Relaxed structures from a DFT study of an N vacancy near the interface of Si3N4 on the polar faces of GaN

They can include metastable forms and reference structures, such as a clean host or a free molecule. Learned potentials proposed many of the starting structures, and made any amorphous part.

A periodic cell (Ga75H21N145Si50, net moment 1 μB), relaxed in r2SCAN:
291
Lattice="11.4786 0 0 -0.4415 11.4701 0 -0.2932 -0.2245 23.9293" pbc="T T T"
H 7.207 10.326 0.018
N 10.15 1.247 0.446
N 0.018 6.644 0.539
N 9.182 4.419 0.696
N 1.675 0.444 0.845
N 6.989 1.976 0.807
N 3.831 2.721 0.844
N 0.748 3.583 0.849
N 6.116 4.987 0.769
N 2.146 8.858 0.847
N 10.528 9.663 0.75
N 4.292 11.094 0.787
N 3.031 5.792 0.894
N 8.266 7.358 0.896
N 5.238 8.086 0.894
N 7.4 10.415 1.005
Ga 8.733 2.515 1.261
Ga 10.098 7.865 1.283
Ga 9.216 10.988 1.303
Ga 0.393 1.691 1.365
Ga 5.683 3.179 1.415
Ga 10.946 4.904 1.442
Ga 4.736 6.269 1.42
Ga 1.748 7.036 1.396
Ga 0.827 10.193 1.385
Ga 6.517 0.285 1.456
Ga 3.363 0.907 1.459
Ga 2.573 4.089 1.473
Ga 7.833 5.566 1.46
Ga 6.976 8.625 1.545
Ga 3.895 9.343 1.503
N 10.043 7.903 3.23
N 0.35 1.755 3.341
N 8.795 2.529 3.282
N 9.201 10.964 3.283
N 6.519 0.207 3.408
N 3.467 0.949 3.408
N 5.649 3.264 3.373
N 2.567 3.999 3.412
N 10.97 4.88 3.376
N 7.867 5.554 3.379
N 4.799 6.318 3.389
N 1.641 7.08 3.394
N 6.973 8.626 3.45
N 3.882 9.361 3.424
N 0.805 10.128 3.359
Ga 10.509 9.67 3.946
Ga 1.674 0.454 3.989
Ga 10.085 1.251 3.992
Ga 7.013 2.006 3.964
Ga 3.899 2.732 4.033
Ga 0.799 3.525 4.006
Ga 9.221 4.291 4.002
Ga 6.095 5.034 4.022
Ga 3.005 5.804 3.987
Ga 8.325 7.351 3.988
Ga 2.093 8.85 4.041
Ga 7.444 10.435 3.997
Ga -0.149 6.697 4.082
Ga 5.211 8.085 4.058
Ga 4.331 11.154 4.061
N 7.032 1.991 5.936
N 3.047 5.771 5.947
N 8.33 7.343 5.931
N 10.523 9.663 5.909
N 7.451 10.412 5.949
N 1.696 0.432 5.962
N 10.099 1.222 5.956
N 3.922 2.719 5.982
N 0.84 3.476 5.956
N 9.294 4.314 5.956
N 6.136 5.022 5.963
N 5.224 8.086 5.992
N 2.088 8.791 5.992
N 4.336 11.131 6.004
Ga 10.141 7.841 6.46
Ga 6.56 0.204 6.595
Ga 3.45 0.946 6.626
Ga 0.387 1.708 6.628
Ga 8.795 2.511 6.59
Ga 5.689 3.236 6.596
Ga 2.6 3.995 6.607
Ga 11.107 4.831 6.637
Ga 7.909 5.55 6.559
Ga 4.801 6.289 6.602
Ga 1.668 6.959 6.63
Ga 7.002 8.626 6.571
Ga 3.872 9.335 6.616
Ga 0.806 10.123 6.616
Ga 9.209 10.909 6.605
N 8.77 2.485 8.54
N 5.678 3.226 8.547
N 7.892 5.552 8.496
N 4.8 6.275 8.548
N 10.141 7.867 8.459
N 7.008 8.616 8.513
N 6.554 0.185 8.557
N 3.453 0.953 8.581
N 0.4 1.71 8.6
N 2.591 4 8.566
N 11.006 4.763 8.587
N 1.736 7.072 8.568
N 3.9 9.342 8.553
N 0.827 10.133 8.587
N 9.222 10.894 8.564
Ga 9.212 4.287 9.132
Ga -0.042 6.584 9.142
Ga 8.362 7.344 9.087
Ga 5.245 8.069 9.139
Ga 10.097 1.213 9.197
Ga 7.004 1.967 9.188
Ga 3.912 2.734 9.223
Ga 6.142 5.007 9.157
Ga 3.031 5.778 9.212
Ga 2.144 8.848 9.226
Ga 10.555 9.65 9.248
Ga 7.45 10.386 9.183
Ga 4.327 11.128 9.175
Ga 1.714 0.425 9.286
Ga 0.853 3.489 9.26
N 8.364 7.372 11.01
N 10.073 1.232 11.136
N 9.205 4.33 11.056
N 6.154 4.977 11.108
N -0.053 6.628 11.061
N 5.256 8.036 11.075
N 4.287 11.083 11.111
N 7.003 1.95 11.157
N 3.908 2.745 11.178
N 3.017 5.788 11.154
N 2.156 8.823 11.183
N 7.436 10.385 11.151
N 1.726 0.416 11.269
N 0.84 3.513 11.254
N 10.563 9.727 11.295
Ga 6.485 0.145 11.716
Ga 8.783 2.554 11.7
Ga 10.97 4.858 11.652
Ga 7.885 5.62 11.708
Ga 4.809 6.242 11.708
Ga 10.101 7.89 11.731
Ga 7.012 8.575 11.692
Ga 5.68 3.209 11.778
Ga 1.685 7.041 11.817
Ga 3.943 9.272 11.751
Ga 3.5 0.952 11.867
Ga 0.359 1.697 11.861
Ga 2.615 4.039 11.934
Ga 9.137 10.986 11.856
Ga 0.935 10.092 12.006
H 3.771 1.109 13.448
H 0.211 1.502 13.398
N 6.109 -0.016 13.548
N 8.954 2.943 13.551
N 10.801 5.195 13.585
N 8.092 5.773 13.626
N 5.023 6.093 13.604
N 10.004 7.817 13.628
N 6.992 8.274 13.585
N 1.409 7.118 13.74
N 4.066 8.672 13.743
N 2.959 4.268 13.805
N 9.032 -0.016 13.931
N 5.586 3.126 13.868
H -0.007 4.531 14.005
N 1.57 9.806 13.96
H 6.558 3.373 14.091
Si 9.157 4.567 14.078
Si 8.408 7.415 14.147
H 4.271 9.61 14.123
Si 5.504 7.603 14.193
Si -0.211 6.831 14.265
Si 4.565 4.641 14.36
H 0.452 2.651 14.456
Si 2.389 8.328 14.482
H 9.33 10.957 14.479
Si 5.603 1.317 14.575
Si 6.967 11.163 14.617
Si 8.841 1.704 14.71
N 0.556 3.392 15.155
N 7.261 1.363 15.277
Si 2.18 3.897 15.271
Si 0.899 10.59 15.253
N 1.526 0.797 15.507
N 9.208 4.323 15.746
N 10.674 10.637 15.68
N 4.66 0.448 15.905
N 10.1 1.829 15.91
N 3.371 2.729 15.853
N 5.699 7.641 15.905
N 8.473 7.852 15.856
N 6.595 10.165 15.929
N -0.383 6.783 16.015
N 4.715 4.824 16.091
Si 10.616 3.453 16.174
N 2.81 8.034 16.17
Si -0.099 0.797 16.283
Si 3.024 1.167 16.283
H 9.048 5.113 16.357
N 1.957 5.247 16.4
Si 7.043 8.579 16.445
Si 9.809 7.578 16.898
Si 4.38 7.919 16.901
N 1.293 10.02 16.897
Si 5.276 10.856 16.92
Si 4.542 3.332 16.985
H 6.426 2.052 17.069
Si 3.452 5.386 17.205
Si 0.505 5.746 17.155
Si -0.359 10.19 17.301
N 4.253 9.569 17.533
N 11.075 4.203 17.615
Si 2.516 9.16 17.605
N 5.699 2.352 17.724
H 6.814 6.036 17.84
N 2.596 1.343 17.932
N 10.305 8.909 17.942
N -0.141 0.308 18.007
N 9.399 6.428 18.09
N 4.069 6.691 18.104
N 6.856 0.113 18.176
N 3.499 3.994 18.202
N 7.09 8.759 18.157
H 2.049 0.603 18.345
H 8.748 2.132 18.646
N 0.609 6.742 18.59
Si 7.929 5.984 18.798
Si 2.672 2.723 18.94
Si 7.374 10.354 18.884
N 9.645 2.198 19.12
Si 10.064 3.88 19.055
Si 5.916 1.268 19.157
N 8.357 4.42 19.343
N 2.11 8.846 19.34
Si 10.364 0.679 19.422
Si 10.57 6.505 19.374
N 8.981 10.666 19.506
Si 10.112 9.29 19.646
Si 6.503 8.12 19.724
Si 4.279 6.271 19.829
Si 1.608 7.263 19.945
N 4.977 -0.07 19.957
N 1.299 3.022 19.97
N 3.813 2.295 20.126
N 10.931 4.971 20.078
N 5.43 4.896 20.173
N 7.5 6.855 20.25
N 2.568 5.855 20.276
N 9.902 7.765 20.319
N 4.896 7.918 20.278
N 6.639 9.75 20.321
N 6.401 2.468 20.376
Si 7.117 4.033 20.445
N 2.141 0.317 20.517
Si 1.127 4.648 20.617
N -0.028 9.886 20.6
Si 1.718 10.06 20.588
Si 3.775 0.736 20.803
Si 4.896 3.363 20.761
Si 4.781 9.733 20.809
N 10.986 0.935 21.141
Si 1.127 1.596 21.063
H -0.388 10.699 21.116
Si 8.697 7.37 21.471
H 0.166 8.231 21.522
N 0.707 7.367 21.564
N 3.138 9.873 21.682
Si 7.261 10.093 21.92
N 8.362 0.285 22.15
N 7.361 4.302 22.184
N 0.775 4.83 22.327
N 8.208 8.746 22.318
N 4.511 3.637 22.418
N 9.547 6.026 22.363
N 5.529 10.146 22.41
H 7.56 0.823 22.501
N 4.075 0.938 22.481
Si 9.799 1.264 22.503
N 1.668 2.302 22.548
N 10.117 3.039 22.524
H 5.49 6.122 22.567
Si -0.162 6.238 22.65
Si 8.967 4.4 22.846
Si 5.78 4.724 22.948
Si 4.048 10.825 22.966
Si 3.423 2.406 23.052
Si 0.374 3.357 23.053
H 10.18 9.451 23.657
H 7.89 7.273 23.815
H 4.974 7.915 23.803
H 1.911 8.611 23.755

A periodic cell (Ga75H21N145Si50, charge +2, net moment 1 μB), relaxed in r2SCAN:
291
Lattice="11.4786 0 0 -0.4415 11.4701 0 -0.2932 -0.2245 23.9293" pbc="T T T"
H 7.238 10.299 0.024
N 10.159 1.234 0.443
N 0.031 6.63 0.55
N 9.185 4.408 0.692
N 1.684 0.436 0.841
N 6.991 1.969 0.799
N 3.837 2.717 0.839
N 0.759 3.571 0.842
N 6.128 4.985 0.766
N 2.164 8.857 0.839
N 10.537 9.634 0.789
N 4.299 11.095 0.78
N 3.052 5.781 0.891
N 8.306 7.357 0.937
N 5.264 8.081 0.894
N 7.415 10.406 1.012
Ga 8.737 2.498 1.244
Ga 10.136 7.838 1.344
Ga 9.229 10.975 1.309
Ga 6.527 0.276 1.442
Ga 0.399 1.68 1.353
Ga 5.69 3.173 1.405
Ga 10.95 4.88 1.418
Ga 4.754 6.266 1.413
Ga 1.776 7.032 1.362
Ga 0.84 10.187 1.379
Ga 3.372 0.904 1.451
Ga 2.581 4.081 1.464
Ga 7.842 5.56 1.457
Ga 3.918 9.342 1.487
Ga 6.997 8.618 1.557
N 0.354 1.743 3.336
N 8.796 2.503 3.269
N 10.108 7.841 3.33
N 9.219 10.935 3.295
N 6.532 0.195 3.4
N 3.473 0.946 3.404
N 5.652 3.259 3.368
N 2.57 3.998 3.41
N 10.968 4.839 3.36
N 7.871 5.546 3.381
N 4.812 6.316 3.388
N 1.682 7.086 3.38
N 3.907 9.361 3.411
N 0.814 10.124 3.359
N 7.001 8.61 3.465
Ga 1.682 0.453 3.978
Ga 10.09 1.234 3.983
Ga 7.01 1.994 3.951
Ga 3.902 2.729 4.024
Ga 0.807 3.503 3.989
Ga 9.201 4.262 3.972
Ga 6.097 5.025 4.015
Ga 3.028 5.797 3.97
Ga -0.056 6.603 4.016
Ga 8.341 7.329 4.006
Ga 2.121 8.871 4.013
Ga 10.531 9.654 3.964
Ga 7.454 10.427 3.999
Ga 4.343 11.157 4.049
Ga 5.227 8.082 4.052
N 7.009 1.986 5.928
N 9.219 4.282 5.929
N 3.004 5.799 5.944
N 10.537 9.63 5.929
N 1.685 0.458 5.957
N 10.095 1.216 5.952
N 3.9 2.74 5.978
N 0.808 3.522 5.95
N 6.108 5.029 5.961
N 8.358 7.33 5.952
N 5.228 8.088 5.99
N 2.118 8.866 5.967
N 7.456 10.408 5.954
N 4.339 11.153 5.996
Ga 6.559 0.205 6.593
Ga 3.446 0.961 6.619
Ga 0.376 1.723 6.623
Ga 8.762 2.479 6.584
Ga 5.672 3.237 6.59
Ga 2.581 4.013 6.603
Ga 10.97 4.759 6.593
Ga 7.874 5.546 6.564
Ga 4.785 6.297 6.601
Ga 1.742 7.091 6.596
Ga 10.091 7.885 6.595
Ga 7.003 8.626 6.574
Ga 3.902 9.368 6.611
Ga 0.809 10.157 6.621
Ga 9.211 10.907 6.608
N 8.761 2.492 8.534
N 5.665 3.23 8.544
N 10.991 4.796 8.526
N 7.873 5.558 8.497
N 4.78 6.282 8.548
N 1.706 7.078 8.522
N 10.114 7.889 8.529
N 6.997 8.619 8.514
N 3.889 9.348 8.548
N 6.547 0.187 8.556
N 3.444 0.959 8.576
N 0.387 1.726 8.594
N 2.576 4.01 8.56
N 0.816 10.145 8.587
N 9.216 10.901 8.565
Ga 9.195 4.294 9.123
Ga -0.058 6.596 9.146
Ga 8.328 7.344 9.114
Ga 5.233 8.077 9.138
Ga 10.085 1.22 9.195
Ga 6.993 1.97 9.183
Ga 3.9 2.738 9.213
Ga 0.835 3.505 9.238
Ga 6.123 5.009 9.156
Ga 3.013 5.786 9.199
Ga 2.132 8.861 9.219
Ga 7.443 10.391 9.183
Ga 4.319 11.135 9.173
Ga 1.706 0.439 9.283
Ga 10.548 9.679 9.28
N 9.2 4.335 11.043
N 8.348 7.371 11.026
N 10.065 1.236 11.133
N 6.141 4.979 11.111
N -0.06 6.628 11.056
N 5.245 8.037 11.074
N 7.432 10.386 11.149
N 4.278 11.083 11.109
N 6.995 1.953 11.152
N 3.899 2.744 11.176
N 0.827 3.523 11.238
N 3.003 5.789 11.156
N 2.144 8.819 11.173
N 1.714 0.419 11.263
N 10.554 9.732 11.305
Ga 6.479 0.145 11.706
Ga 8.776 2.558 11.694
Ga 10.956 4.862 11.655
Ga 7.875 5.619 11.71
Ga 4.802 6.246 11.7
Ga 10.089 7.893 11.73
Ga 7 8.582 11.696
Ga 3.931 9.274 11.745
Ga 5.675 3.208 11.761
Ga 1.671 7.045 11.816
Ga 3.487 0.943 11.865
Ga 0.348 1.701 11.853
Ga 2.608 4.028 11.893
Ga 9.128 10.992 11.864
Ga 0.925 10.093 12.002
H 3.737 1.102 13.44
H 0.214 1.539 13.394
N 6.122 -0.014 13.541
N 8.939 2.947 13.546
N 10.779 5.198 13.582
N 8.068 5.772 13.63
N 4.995 6.097 13.606
N 9.995 7.814 13.625
N 6.979 8.277 13.586
N 1.413 7.089 13.745
N 4.054 8.672 13.739
N 2.989 4.231 13.836
N 9.044 -0.021 13.923
N 5.595 3.123 13.886
H -0.034 4.53 14
N 1.552 9.786 13.953
H 6.577 3.363 14.078
Si 9.137 4.568 14.082
H 4.256 9.611 14.119
Si 8.398 7.417 14.15
Si 5.493 7.616 14.196
Si -0.226 6.829 14.268
Si 4.62 4.64 14.383
H 0.455 2.678 14.452
Si 2.384 8.321 14.486
H 9.345 10.955 14.474
Si 5.65 1.313 14.571
Si 6.982 11.149 14.609
Si 8.853 1.701 14.7
N 0.54 3.422 15.152
Si 0.892 10.586 15.245
N 7.281 1.353 15.279
Si 2.133 3.955 15.314
N 1.532 0.8 15.486
N 10.672 10.646 15.673
N 9.189 4.327 15.751
N 4.666 0.492 15.886
N 10.108 1.838 15.899
N 3.319 2.789 15.881
N 5.693 7.644 15.904
N 8.467 7.855 15.854
N 6.59 10.165 15.923
N -0.39 6.79 16.015
N 4.738 4.833 16.103
Si 3.029 1.168 16.248
Si 10.599 3.466 16.182
N 2.807 8.035 16.172
Si -0.099 0.802 16.277
H 9.024 5.118 16.36
N 1.957 5.287 16.414
Si 7.04 8.581 16.448
Si 9.802 7.586 16.902
Si 4.38 7.938 16.902
N 1.29 10.025 16.886
Si 5.283 10.872 16.918
Si 4.577 3.358 17.004
H 6.449 2.064 17.073
Si 3.458 5.413 17.214
Si 0.487 5.767 17.168
Si -0.362 10.196 17.297
N 4.244 9.592 17.512
N 11.077 4.215 17.614
Si 2.509 9.171 17.605
N 5.711 2.357 17.72
H 6.814 6.041 17.84
N 2.602 1.361 17.901
N 10.302 8.917 17.939
N -0.127 0.32 18
N 9.399 6.434 18.093
N 4.079 6.707 18.107
N 6.857 0.12 18.17
H 1.959 0.659 18.246
N 3.499 3.996 18.184
N 7.084 8.764 18.156
N 0.602 6.756 18.595
H 8.739 2.14 18.667
Si 7.928 5.989 18.8
Si 2.674 2.722 18.942
Si 7.376 10.359 18.883
N 9.652 2.205 19.11
Si 10.064 3.887 19.058
Si 5.919 1.266 19.166
N 8.36 4.423 19.34
N 2.113 8.851 19.333
Si 10.368 0.686 19.418
Si 10.565 6.514 19.384
N 8.985 10.675 19.496
Si 10.112 9.297 19.646
Si 6.508 8.125 19.727
Si 4.285 6.284 19.839
Si 1.608 7.271 19.945
N 4.984 -0.071 19.953
N 1.307 3.027 19.963
N 3.834 2.293 20.101
N 10.934 4.977 20.08
N 5.427 4.897 20.159
N 2.569 5.859 20.263
N 7.5 6.857 20.253
N 9.897 7.774 20.325
N 4.898 7.926 20.28
N 6.647 9.754 20.321
N 6.409 2.471 20.372
Si 7.125 4.033 20.443
N 2.146 0.327 20.489
Si 1.129 4.654 20.617
N -0.023 9.89 20.594
Si 1.721 10.069 20.577
Si 3.779 0.734 20.794
Si 4.903 3.363 20.76
Si 4.785 9.736 20.81
N 10.991 0.938 21.133
Si 1.131 1.596 21.055
H -0.385 10.698 21.117
Si 8.694 7.374 21.48
H 0.171 8.236 21.525
N 0.708 7.369 21.564
N 3.137 9.884 21.673
Si 7.262 10.096 21.923
N 8.365 0.287 22.145
N 7.364 4.303 22.18
N 0.78 4.83 22.327
N 8.204 8.746 22.333
N 4.514 3.638 22.413
N 9.55 6.028 22.369
N 5.53 10.148 22.409
H 7.562 0.829 22.49
N 4.077 0.942 22.469
Si 9.803 1.26 22.497
N 1.674 2.301 22.538
N 10.121 3.035 22.523
H 5.491 6.121 22.562
Si -0.161 6.238 22.648
Si 8.971 4.397 22.841
Si 5.785 4.725 22.945
Si 3.427 2.406 23.047
Si 0.379 3.353 23.045
Si 4.05 10.83 22.959
H 1.927 8.623 23.746
H 10.168 9.387 23.697
H 5.011 7.911 23.803
H 7.962 7.291 23.855

A periodic cell (Ga75H21N145Si50, charge +3), relaxed in r2SCAN:
291
Lattice="11.4786 0 0 -0.4415 11.4701 0 -0.2932 -0.2245 23.9293" pbc="T T T"
H 7.239 10.298 0.021
N 10.159 1.232 0.442
N 0.029 6.631 0.548
N 9.184 4.406 0.69
N 6.991 1.967 0.792
N 3.838 2.718 0.836
N 0.756 3.572 0.843
N 6.127 4.984 0.76
N 2.165 8.857 0.834
N 10.536 9.633 0.785
N 4.299 11.094 0.78
N 1.683 0.444 0.883
N 3.046 5.782 0.92
N 8.306 7.357 0.936
N 5.264 8.082 0.887
N 7.415 10.405 1.009
Ga 8.735 2.499 1.249
Ga 9.227 10.973 1.313
Ga 6.53 0.274 1.446
Ga 0.381 1.694 1.365
Ga 5.694 3.174 1.407
Ga 10.945 4.884 1.426
Ga 4.767 6.271 1.412
Ga 1.76 7.042 1.376
Ga 10.132 7.839 1.352
Ga 0.835 10.174 1.381
Ga 3.391 0.908 1.461
Ga 2.575 4.066 1.47
Ga 7.842 5.561 1.457
Ga 3.919 9.341 1.49
Ga 6.997 8.618 1.558
N 0.353 1.744 3.336
N 8.796 2.505 3.266
N 10.11 7.842 3.331
N 9.219 10.937 3.293
N 6.532 0.197 3.397
N 3.472 0.949 3.403
N 5.653 3.26 3.364
N 2.569 4.001 3.407
N 10.968 4.843 3.361
N 7.87 5.548 3.377
N 4.809 6.317 3.379
N 1.68 7.087 3.377
N 3.907 9.363 3.408
N 0.814 10.129 3.352
N 7.001 8.612 3.462
Ga 1.682 0.456 3.987
Ga 10.087 1.235 3.988
Ga 7.011 1.995 3.957
Ga 3.905 2.733 4.028
Ga 0.805 3.508 3.994
Ga 9.2 4.265 3.974
Ga 6.098 5.027 4.015
Ga 3.027 5.801 3.977
Ga -0.058 6.604 4.042
Ga 8.341 7.331 4.008
Ga 2.124 8.874 4.014
Ga 10.529 9.656 3.966
Ga 7.454 10.428 4.002
Ga 5.228 8.085 4.053
Ga 4.346 11.158 4.053
N 7.009 1.99 5.927
N 0.81 3.523 5.948
N 9.218 4.284 5.927
N 3.006 5.803 5.941
N 8.357 7.335 5.95
N 10.539 9.638 5.927
N 1.687 0.462 5.956
N 10.096 1.221 5.951
N 3.9 2.744 5.975
N 6.108 5.033 5.956
N 5.228 8.092 5.986
N 2.119 8.873 5.963
N 7.456 10.413 5.953
N 4.34 11.158 5.994
Ga 6.56 0.209 6.597
Ga 3.448 0.966 6.623
Ga 0.377 1.726 6.628
Ga 8.761 2.483 6.588
Ga 5.673 3.241 6.593
Ga 2.582 4.017 6.606
Ga 10.967 4.75 6.596
Ga 7.874 5.55 6.566
Ga 4.788 6.302 6.603
Ga 1.75 7.099 6.597
Ga 10.081 7.9 6.598
Ga 7.002 8.631 6.576
Ga 3.903 9.373 6.613
Ga 0.81 10.161 6.626
Ga 9.21 10.913 6.611
N 8.762 2.497 8.534
N 5.666 3.235 8.542
N 10.992 4.801 8.523
N 7.875 5.564 8.496
N 4.783 6.288 8.544
N 1.706 7.084 8.518
N 10.115 7.895 8.527
N 6.998 8.624 8.513
N 3.89 9.353 8.546
N 6.548 0.192 8.555
N 3.445 0.967 8.575
N 0.389 1.731 8.594
N 2.578 4.017 8.558
N 0.817 10.152 8.589
N 9.217 10.906 8.564
Ga 9.195 4.299 9.125
Ga -0.057 6.601 9.144
Ga 8.328 7.349 9.116
Ga 5.235 8.082 9.139
Ga 10.087 1.226 9.197
Ga 6.994 1.976 9.185
Ga 3.901 2.746 9.216
Ga 0.839 3.511 9.242
Ga 6.124 5.014 9.156
Ga 3.015 5.793 9.197
Ga 2.134 8.867 9.219
Ga 7.444 10.396 9.184
Ga 4.32 11.141 9.173
Ga 1.709 0.447 9.286
Ga 10.549 9.686 9.282
N 9.203 4.34 11.044
N 8.35 7.377 11.027
N 10.067 1.242 11.134
N 6.144 4.985 11.107
N 3.006 5.8 11.146
N -0.058 6.634 11.055
N 5.249 8.044 11.074
N 7.434 10.392 11.149
N 4.278 11.091 11.108
N 6.996 1.958 11.153
N 3.898 2.755 11.176
N 0.829 3.53 11.236
N 2.146 8.827 11.172
N 1.72 0.429 11.268
N 10.556 9.739 11.307
Ga 6.481 0.15 11.703
Ga 8.777 2.563 11.694
Ga 10.959 4.867 11.653
Ga 7.876 5.623 11.706
Ga 4.804 6.252 11.697
Ga 10.092 7.899 11.728
Ga 7.002 8.588 11.696
Ga 3.934 9.281 11.74
Ga 5.675 3.216 11.764
Ga 1.675 7.05 11.81
Ga 3.495 0.958 11.863
Ga 0.351 1.711 11.854
Ga 2.608 4.046 11.906
Ga 9.129 10.999 11.862
Ga 0.927 10.103 11.996
H 3.786 1.122 13.446
H 0.213 1.54 13.395
N 6.112 -0.021 13.537
N 8.94 2.951 13.548
N 10.788 5.199 13.583
N 8.077 5.778 13.627
N 5.013 6.097 13.602
N 9.998 7.814 13.626
N 6.983 8.283 13.59
N 1.411 7.105 13.741
N 4.058 8.674 13.739
N 2.973 4.267 13.816
N 9.035 -0.015 13.924
N 5.588 3.127 13.873
H -0.024 4.53 13.999
N 1.557 9.794 13.953
H 6.566 3.368 14.082
Si 9.144 4.57 14.081
Si 8.399 7.421 14.149
H 4.263 9.614 14.115
Si 5.497 7.615 14.193
Si -0.221 6.828 14.266
Si 4.596 4.639 14.366
H 0.451 2.671 14.453
Si 2.388 8.329 14.473
H 9.335 10.958 14.472
Si 5.617 1.315 14.553
Si 6.972 11.156 14.606
Si 8.841 1.705 14.701
N 0.546 3.411 15.156
Si 0.887 10.584 15.245
N 7.262 1.357 15.27
Si 2.154 3.93 15.288
N 1.522 0.795 15.493
N 10.665 10.639 15.674
N 9.198 4.331 15.75
N 4.659 0.473 15.891
N 10.097 1.836 15.905
N 3.337 2.762 15.867
N 5.696 7.64 15.905
N 8.471 7.853 15.856
N 6.589 10.165 15.922
N -0.383 6.787 16.017
N 4.729 4.827 16.096
Si 10.604 3.46 16.178
N 2.811 8.034 16.169
Si -0.107 0.799 16.274
Si 3.019 1.168 16.258
H 9.03 5.122 16.358
N 1.961 5.27 16.412
Si 7.041 8.58 16.442
Si 9.806 7.581 16.899
Si 4.384 7.922 16.903
N 1.284 10.016 16.887
Si 5.28 10.87 16.906
Si 4.556 3.341 16.985
H 6.437 2.055 17.069
Si 3.462 5.398 17.209
Si 0.493 5.754 17.16
Si -0.368 10.193 17.294
N 4.239 9.583 17.509
N 11.076 4.208 17.618
Si 2.503 9.164 17.603
N 5.692 2.337 17.714
H 6.814 6.036 17.841
N 2.592 1.346 17.912
N 10.302 8.911 17.943
N -0.137 0.312 18.001
N 9.404 6.435 18.099
N 4.074 6.699 18.107
N 6.849 0.111 18.17
N 3.503 3.993 18.194
N 7.083 8.761 18.154
H 1.975 0.633 18.278
H 8.749 2.135 18.649
N 0.607 6.744 18.597
Si 7.932 5.981 18.795
Si 2.673 2.716 18.936
Si 7.373 10.355 18.881
N 9.648 2.2 19.121
Si 10.067 3.878 19.056
Si 5.908 1.258 19.156
N 8.366 4.422 19.344
N 2.113 8.844 19.334
Si 10.366 0.681 19.417
Si 10.572 6.508 19.382
N 8.98 10.67 19.501
Si 10.108 9.3 19.639
Si 6.509 8.125 19.72
Si 4.286 6.277 19.832
Si 1.612 7.264 19.941
N 4.982 -0.084 19.956
N 1.314 3.021 19.975
N 3.836 2.282 20.097
N 10.945 4.972 20.081
N 5.435 4.896 20.158
N 2.573 5.856 20.275
N 7.511 6.862 20.251
N 9.894 7.771 20.328
N 4.902 7.918 20.277
N 6.647 9.75 20.322
N 6.405 2.469 20.357
Si 7.13 4.027 20.441
N 2.143 0.315 20.497
Si 1.144 4.648 20.622
N -0.027 9.879 20.6
Si 1.719 10.059 20.58
Si 3.777 0.728 20.792
Si 4.899 3.363 20.751
Si 4.785 9.725 20.812
N 10.989 0.927 21.136
Si 1.128 1.586 21.058
H -0.393 10.683 21.129
Si 8.692 7.367 21.49
H 0.169 8.238 21.526
N 0.689 7.36 21.551
N 3.135 9.87 21.678
Si 7.261 10.095 21.922
N 8.361 0.284 22.149
N 7.364 4.295 22.176
N 0.784 4.825 22.332
N 8.202 8.742 22.335
N 4.512 3.634 22.406
N 9.55 6.019 22.366
N 5.53 10.142 22.408
H 7.563 0.82 22.516
N 4.076 0.935 22.468
Si 9.802 1.254 22.498
N 1.668 2.285 22.548
N 10.122 3.031 22.519
H 5.491 6.117 22.555
Si -0.165 6.23 22.654
Si 8.969 4.389 22.842
Si 5.785 4.721 22.94
Si 3.429 2.4 23.045
Si 0.375 3.346 23.047
Si 4.051 10.824 22.961
H 1.93 8.621 23.741
H 10.164 9.384 23.694
H 5.013 7.915 23.797
H 7.961 7.292 23.854
